Relaxed structures from a DFT study of TiI adsorbed on Al-terminated Al3Ti(110)

They can include metastable forms and reference structures, such as a clean host or a free molecule. Learned potentials proposed many of the starting structures, and made any amorphous part.

A slab (Al66ITi19, net moment 0.7 μB), relaxed in rev-vdW-DF2 with the first 48 atoms held:
86
Lattice="10.842 0 0 -2.7105 12.9145 0 0 0 25" pbc="T T F"
Al 1.355 2.152 6
Al 4.066 2.152 6
Al 6.776 2.152 6
Al 9.487 2.152 6
Al -1.355 6.457 6
Al 1.355 6.457 6
Al 4.066 6.457 6
Al 6.776 6.457 6
Al -1.355 10.762 6
Al 1.355 10.762 6
Al 4.066 10.762 6
Al 6.776 10.762 6
Al 0 0 7.355
Ti 2.711 0 7.355
Al 5.421 0 7.355
Ti 8.132 0 7.355
Ti 0 4.305 7.355
Al 2.71 4.305 7.355
Ti 5.421 4.305 7.355
Al 8.132 4.305 7.355
Al 0 8.61 7.355
Ti 2.711 8.61 7.355
Al 5.421 8.61 7.355
Ti 8.131 8.61 7.355
Al 1.355 2.152 8.71
Al 4.066 2.152 8.71
Al 6.776 2.152 8.71
Al 9.487 2.152 8.71
Al -1.355 6.457 8.71
Al 1.355 6.457 8.71
Al 4.066 6.457 8.71
Al 6.776 6.457 8.71
Al -1.355 10.762 8.71
Al 1.355 10.762 8.71
Al 4.066 10.762 8.71
Al 6.776 10.762 8.71
Ti 0 0 10.066
Al 2.711 0 10.066
Ti 5.421 0 10.066
Al 8.132 0 10.066
Al 0 4.305 10.066
Ti 2.71 4.305 10.066
Al 5.421 4.305 10.066
Ti 8.132 4.305 10.066
Ti 0 8.61 10.066
Al 2.711 8.61 10.066
Ti 5.421 8.61 10.066
Al 8.131 8.61 10.066
Al 1.355 2.152 11.413
Al 4.066 2.151 11.406
Al 6.776 2.152 11.4
Al 9.487 2.154 11.406
Al 4.061 6.436 11.426
Al 6.782 6.437 11.424
Al -1.353 6.458 11.403
Al 1.353 6.458 11.405
Al -1.352 10.762 11.405
Al 1.354 10.761 11.403
Al 4.06 10.782 11.424
Al 6.781 10.784 11.425
Al 5.421 8.61 12.693
Ti 2.711 0 12.782
Ti 8.131 0.019 12.761
Ti 0 4.304 12.782
Ti 5.422 4.286 12.761
Ti 2.736 8.611 12.826
Ti 8.107 8.608 12.826
Al 2.719 4.31 12.974
Al 8.124 4.312 12.975
Al 0 8.61 12.964
Al 2.718 12.907 12.975
Al 8.123 12.91 12.974
Al 1.356 2.153 14.068
Al 4.061 2.153 14.061
Al 6.777 2.152 14.056
Al 9.492 2.151 14.061
Al -1.351 6.446 14.052
Al 1.355 6.447 14.053
Al 4.09 6.473 14.116
Al 6.75 6.472 14.113
Al 4.092 10.747 14.114
Al 6.752 10.747 14.115
Al -1.355 10.773 14.053
Al 1.351 10.773 14.052
Ti 5.423 8.61 15.311
I 5.454 8.609 17.894

A slab (Al66ITi19, net moment 1.2 μB), relaxed in rev-vdW-DF2 with the first 48 atoms held:
86
Lattice="10.842 0 0 -2.7105 12.9145 0 0 0 25" pbc="T T F"
Al 1.355 2.152 6
Al 4.066 2.152 6
Al 6.776 2.152 6
Al 9.487 2.152 6
Al -1.355 6.457 6
Al 1.355 6.457 6
Al 4.066 6.457 6
Al 6.776 6.457 6
Al -1.355 10.762 6
Al 1.355 10.762 6
Al 4.066 10.762 6
Al 6.776 10.762 6
Al 0 0 7.355
Ti 2.711 0 7.355
Al 5.421 0 7.355
Ti 8.132 0 7.355
Ti 0 4.305 7.355
Al 2.71 4.305 7.355
Ti 5.421 4.305 7.355
Al 8.132 4.305 7.355
Al 0 8.61 7.355
Ti 2.711 8.61 7.355
Al 5.421 8.61 7.355
Ti 8.131 8.61 7.355
Al 1.355 2.152 8.71
Al 4.066 2.152 8.71
Al 6.776 2.152 8.71
Al 9.487 2.152 8.71
Al -1.355 6.457 8.71
Al 1.355 6.457 8.71
Al 4.066 6.457 8.71
Al 6.776 6.457 8.71
Al -1.355 10.762 8.71
Al 1.355 10.762 8.71
Al 4.066 10.762 8.71
Al 6.776 10.762 8.71
Ti 0 0 10.066
Al 2.711 0 10.066
Ti 5.421 0 10.066
Al 8.132 0 10.066
Al 0 4.305 10.066
Ti 2.71 4.305 10.066
Al 5.421 4.305 10.066
Ti 8.132 4.305 10.066
Ti 0 8.61 10.066
Al 2.711 8.61 10.066
Ti 5.421 8.61 10.066
Al 8.131 8.61 10.066
Al 1.359 2.137 11.397
Al 6.771 2.148 11.394
Al 9.482 2.133 11.39
Al 4.069 2.158 11.402
Al -1.353 6.47 11.416
Al 1.355 6.48 11.427
Al 4.07 6.452 11.403
Al 6.775 6.46 11.407
Al -1.352 10.762 11.405
Al 1.358 10.762 11.404
Al 4.071 10.764 11.409
Al 6.782 10.764 11.412
Ti -0.012 4.275 12.699
Ti 2.721 0.002 12.777
Ti 8.141 0.019 12.788
Ti 5.424 4.308 12.788
Ti 2.73 8.619 12.773
Ti 8.149 8.6 12.789
Al 8.126 4.292 12.937
Al 0.015 8.622 12.942
Al 2.7 4.337 12.993
Al 5.443 8.634 12.963
Al -2.703 12.912 12.979
Al 2.719 12.901 12.958
Al 6.766 2.147 14.04
Al 1.408 2.09 14.065
Al 9.484 2.136 14.129
Al 4.091 2.155 14.055
Al -1.317 6.469 14.11
Al 4.107 6.481 14.062
Al 6.796 6.457 14.061
Al -1.34 10.758 14.062
Al 1.37 10.757 14.061
Al 4.087 10.775 14.065
Al 6.794 10.77 14.071
Al 1.419 6.586 14.155
Ti 0.208 4.338 15.184
I 9.5 3.021 16.967

A slab (Al66ITi19, net moment 1.2 μB), relaxed in rev-vdW-DF2 with the first 48 atoms held:
86
Lattice="10.842 0 0 -2.7105 12.9145 0 0 0 25" pbc="T T F"
Al 1.355 2.152 6
Al 4.066 2.152 6
Al 6.776 2.152 6
Al 9.487 2.152 6
Al -1.355 6.457 6
Al 1.355 6.457 6
Al 4.066 6.457 6
Al 6.776 6.457 6
Al -1.355 10.762 6
Al 1.355 10.762 6
Al 4.066 10.762 6
Al 6.776 10.762 6
Al 0 0 7.355
Ti 2.711 0 7.355
Al 5.421 0 7.355
Ti 8.132 0 7.355
Ti 0 4.305 7.355
Al 2.71 4.305 7.355
Ti 5.421 4.305 7.355
Al 8.132 4.305 7.355
Al 0 8.61 7.355
Ti 2.711 8.61 7.355
Al 5.421 8.61 7.355
Ti 8.131 8.61 7.355
Al 1.355 2.152 8.71
Al 4.066 2.152 8.71
Al 6.776 2.152 8.71
Al 9.487 2.152 8.71
Al -1.355 6.457 8.71
Al 1.355 6.457 8.71
Al 4.066 6.457 8.71
Al 6.776 6.457 8.71
Al -1.355 10.762 8.71
Al 1.355 10.762 8.71
Al 4.066 10.762 8.71
Al 6.776 10.762 8.71
Ti 0 0 10.066
Al 2.711 0 10.066
Ti 5.421 0 10.066
Al 8.132 0 10.066
Al 0 4.305 10.066
Ti 2.71 4.305 10.066
Al 5.421 4.305 10.066
Ti 8.132 4.305 10.066
Ti 0 8.61 10.066
Al 2.711 8.61 10.066
Ti 5.421 8.61 10.066
Al 8.131 8.61 10.066
Al 1.353 2.14 11.417
Al 4.067 2.15 11.407
Al 9.487 2.129 11.427
Al 6.773 2.158 11.403
Al -1.359 6.473 11.396
Al 1.36 6.477 11.39
Al 4.071 6.461 11.394
Al 6.773 6.452 11.402
Al -1.359 10.762 11.405
Al 1.349 10.761 11.412
Al 4.06 10.76 11.409
Al 6.773 10.762 11.404
Ti 0.012 4.337 12.701
Ti 2.693 0.009 12.79
Ti 5.419 4.302 12.787
Ti 2.702 8.59 12.788
Ti 8.121 8.608 12.776
Ti 5.402 12.905 12.773
Al 2.717 4.317 12.937
Al 8.117 12.901 12.943
Al 8.142 4.273 12.992
Al -0.007 8.611 12.979
Al 5.413 8.623 12.959
Al 2.689 12.89 12.963
Al 4.077 6.463 14.04
Al 1.317 2.141 14.11
Al 6.735 2.129 14.062
Al 4.046 2.153 14.061
Al 1.358 6.474 14.13
Al 6.752 6.455 14.055
Al 9.434 6.517 14.063
Al 4.045 10.749 14.065
Al -1.37 10.766 14.062
Al 1.338 10.753 14.071
Al 6.763 10.767 14.061
Al 9.423 2.023 14.154
Ti -0.208 4.271 15.183
I 1.335 5.601 16.965

A slab (Al66ITi19, net moment 1.2 μB), relaxed in rev-vdW-DF2 with the first 48 atoms held:
86
Lattice="10.842 0 0 -2.7105 12.9145 0 0 0 25" pbc="T T F"
Al 1.355 2.152 6
Al 4.066 2.152 6
Al 6.776 2.152 6
Al 9.487 2.152 6
Al -1.355 6.457 6
Al 1.355 6.457 6
Al 4.066 6.457 6
Al 6.776 6.457 6
Al -1.355 10.762 6
Al 1.355 10.762 6
Al 4.066 10.762 6
Al 6.776 10.762 6
Al 0 0 7.355
Ti 2.711 0 7.355
Al 5.421 0 7.355
Ti 8.132 0 7.355
Ti 0 4.305 7.355
Al 2.71 4.305 7.355
Ti 5.421 4.305 7.355
Al 8.132 4.305 7.355
Al 0 8.61 7.355
Ti 2.711 8.61 7.355
Al 5.421 8.61 7.355
Ti 8.131 8.61 7.355
Al 1.355 2.152 8.71
Al 4.066 2.152 8.71
Al 6.776 2.152 8.71
Al 9.487 2.152 8.71
Al -1.355 6.457 8.71
Al 1.355 6.457 8.71
Al 4.066 6.457 8.71
Al 6.776 6.457 8.71
Al -1.355 10.762 8.71
Al 1.355 10.762 8.71
Al 4.066 10.762 8.71
Al 6.776 10.762 8.71
Ti 0 0 10.066
Al 2.711 0 10.066
Ti 5.421 0 10.066
Al 8.132 0 10.066
Al 0 4.305 10.066
Ti 2.71 4.305 10.066
Al 5.421 4.305 10.066
Ti 8.132 4.305 10.066
Ti 0 8.61 10.066
Al 2.711 8.61 10.066
Ti 5.421 8.61 10.066
Al 8.131 8.61 10.066
Al 1.352 2.152 11.404
Al 4.062 2.152 11.405
Al 6.77 2.151 11.412
Al 9.481 2.151 11.409
Al 1.355 6.434 11.427
Al 4.063 6.444 11.416
Al 6.778 6.454 11.407
Al 9.483 6.463 11.403
Al -1.359 10.756 11.402
Al 1.351 10.777 11.397
Al 4.07 10.782 11.39
Al 6.781 10.766 11.394
Ti 2.723 8.639 12.7
Ti -0.02 4.295 12.773
Ti 5.403 4.314 12.789
Ti 8.129 8.607 12.788
Ti -0.011 12.913 12.776
Ti 5.412 12.895 12.788
Al 2.695 4.292 12.942
Al 5.427 8.623 12.937
Al 5.414 0.002 12.979
Al 10.833 0.013 12.958
Al 8.11 4.281 12.963
Al 0.011 8.577 12.993
Al 6.787 10.768 14.04
Al 6.758 2.144 14.071
Al 9.465 2.14 14.065
Al 1.341 2.158 14.061
Al 4.051 2.157 14.062
Al 4.027 6.446 14.11
Al 9.446 6.434 14.062
Al 6.756 6.458 14.061
Al -1.38 10.76 14.055
Al 1.302 10.824 14.064
Al 4.068 10.778 14.129
Al 1.291 6.328 14.154
Ti 2.5 8.577 15.184
I 4.052 9.892 16.966
